Relaxed structures: Pnnm RuP2(010) on Pnma Sr2Sn(001)

3 cells of RuP2(010) on 1 of Sr2Sn(001), with [100] along [010]; the film is strained by +4.8% and −3.2% in the plane and −0.7% along its normal. The learned potential PET-MAD placed the film on the substrate, for up to three pairs of terminations. DFT then relaxed up to 6 Å on each side of the interface, with the rest of the substrate held and the rest of the film rigid, and the same atoms of each slab alone.

The interface (48 P, 24 Ru, 10 Sn and 20 Sr atoms), relaxed in r2SCAN+rVV10:
102
Lattice="5.3505 0 0 0 8.3881 0 0 0 60.48" pbc="T T F"
Sr 4.013 3.938 6.931
Sr 1.33 7.216 7.645
Sn 1.337 2.15 7.673
Sr 4.01 1.193 9.345
Sn 4.008 6.256 9.563
Sr 1.336 4.05 10.418
Sr 1.338 8.209 11.784
Sn 4.013 2.107 12.531
Sr 4.013 5.503 12.865
Sr 1.338 2.885 14.351
Sn 1.338 6.281 14.686
Sr 4.013 0.179 15.433
Sr 4.013 4.373 16.823
Sn 1.338 2.087 17.57
Sr 1.338 7.079 17.904
Sr 4.013 1.309 19.39
Sn 4.013 6.301 19.724
Sr 1.338 4.015 20.471
Sr 1.338 8.209 21.861
Sn 4.013 2.107 22.608
Sr 4.013 5.503 22.943
Sr 1.338 2.885 24.429
Sn 1.338 6.281 24.763
Sr 4.013 0.179 25.51
Sr 4.042 4.466 26.635
Sn 1.306 1.805 27.373
Sr 1.408 7.448 28.849
Sr 1.409 4.114 29.429
Sr 4.017 1.498 29.905
Sn 4.115 5.876 30.142
P 1.922 0.218 31.681
P 1.969 2.69 31.819
P 1.971 5.724 31.891
Ru 0.157 7.073 32.441
Ru 0.142 4.3 32.494
Ru 0.144 1.498 32.639
P 3.661 0.097 33.16
P 3.699 2.875 33.233
P 3.735 5.707 33.25
P 0.977 4.292 34.645
P 0.972 7.094 34.626
P 0.956 1.498 34.718
Ru 2.759 0.094 35.376
Ru 2.775 2.905 35.402
Ru 2.782 5.698 35.392
P 4.542 1.495 36.143
P 4.566 4.293 36.119
P 4.565 7.098 36.11
P 1.901 0.105 37.575
P 1.901 2.902 37.575
P 1.901 5.698 37.575
Ru 0.103 1.498 38.311
Ru 0.103 4.294 38.311
Ru 0.103 7.09 38.311
P 3.652 0.102 39.045
P 3.652 2.898 39.045
P 3.652 5.694 39.045
P 0.975 1.504 40.499
P 0.975 4.3 40.499
P 0.975 7.096 40.499
Ru 2.775 0.102 41.235
Ru 2.775 2.898 41.235
Ru 2.775 5.694 41.235
P 4.576 1.502 41.968
P 4.576 4.298 41.968
P 4.576 7.094 41.968
P 1.901 0.105 43.423
P 1.901 2.902 43.423
P 1.901 5.698 43.423
Ru 0.103 1.498 44.159
Ru 0.103 4.294 44.159
Ru 0.103 7.09 44.159
P 3.652 0.102 44.893
P 3.652 2.898 44.893
P 3.652 5.694 44.893
P 0.975 1.504 46.347
P 0.975 4.3 46.347
P 0.975 7.096 46.347
Ru 2.775 0.102 47.083
Ru 2.775 2.898 47.083
Ru 2.775 5.694 47.083
P 4.576 1.502 47.816
P 4.576 4.298 47.816
P 4.576 7.094 47.816
P 1.88 0.107 49.267
P 1.88 2.904 49.267
P 1.88 5.7 49.267
Ru 0.101 1.504 49.988
Ru 0.101 4.3 49.988
Ru 0.101 7.096 49.988
P 3.65 0.106 50.712
P 3.65 2.902 50.712
P 3.65 5.698 50.712
P 1.005 1.508 52.198
P 1.005 4.304 52.198
P 1.005 7.1 52.198
Ru 2.835 0.105 52.801
Ru 2.835 2.901 52.801
Ru 2.835 5.697 52.801
P 4.585 1.513 53.592
P 4.585 4.309 53.592
P 4.585 7.105 53.592

The strained slab of Pnnm RuP2(010) alone (48 P and 24 Ru atoms), relaxed in r2SCAN+rVV10:
72
Lattice="5.3505 0 0 0 8.3881 0 0 0 35.84" pbc="T T F"
P 1.892 0.081 6.948
P 1.892 2.875 6.948
P 1.892 5.672 6.95
Ru 0.174 1.478 7.827
Ru 0.174 4.274 7.827
Ru 0.174 7.07 7.827
P 3.641 0.08 8.397
P 3.641 2.876 8.397
P 3.642 5.672 8.397
P 0.971 1.478 9.887
P 0.971 4.274 9.886
P 0.971 7.07 9.886
Ru 2.768 0.08 10.619
Ru 2.768 2.876 10.619
Ru 2.768 5.672 10.619
P 4.556 1.477 11.343
P 4.556 4.273 11.343
P 4.556 7.069 11.343
P 1.902 0.083 12.8
P 1.902 2.879 12.8
P 1.902 5.675 12.8
Ru 0.103 1.476 13.537
Ru 0.103 4.272 13.537
Ru 0.103 7.068 13.537
P 3.653 0.08 14.27
P 3.653 2.876 14.27
P 3.653 5.672 14.27
P 0.976 1.482 15.725
P 0.976 4.277 15.725
P 0.976 7.074 15.725
Ru 2.775 0.08 16.46
Ru 2.775 2.876 16.46
Ru 2.775 5.672 16.46
P 4.576 1.48 17.193
P 4.576 4.276 17.193
P 4.576 7.072 17.193
P 1.902 0.083 18.649
P 1.902 2.879 18.649
P 1.902 5.675 18.649
Ru 0.103 1.476 19.385
Ru 0.103 4.272 19.385
Ru 0.103 7.068 19.385
P 3.653 0.08 20.119
P 3.653 2.876 20.119
P 3.653 5.672 20.119
P 0.976 1.482 21.573
P 0.976 4.277 21.573
P 0.976 7.074 21.573
Ru 2.775 0.08 22.309
Ru 2.775 2.876 22.309
Ru 2.775 5.672 22.309
P 4.576 1.48 23.042
P 4.576 4.276 23.042
P 4.576 7.072 23.042
P 1.88 0.085 24.493
P 1.88 2.881 24.493
P 1.88 5.677 24.493
Ru 0.101 1.482 25.214
Ru 0.101 4.278 25.214
Ru 0.101 7.074 25.214
P 3.65 0.083 25.937
P 3.65 2.879 25.937
P 3.65 5.676 25.937
P 1.005 1.485 27.424
P 1.005 4.281 27.424
P 1.005 7.077 27.424
Ru 2.835 0.083 28.027
Ru 2.835 2.879 28.027
Ru 2.835 5.675 28.027
P 4.585 1.49 28.818
P 4.585 4.286 28.818
P 4.585 7.082 28.818
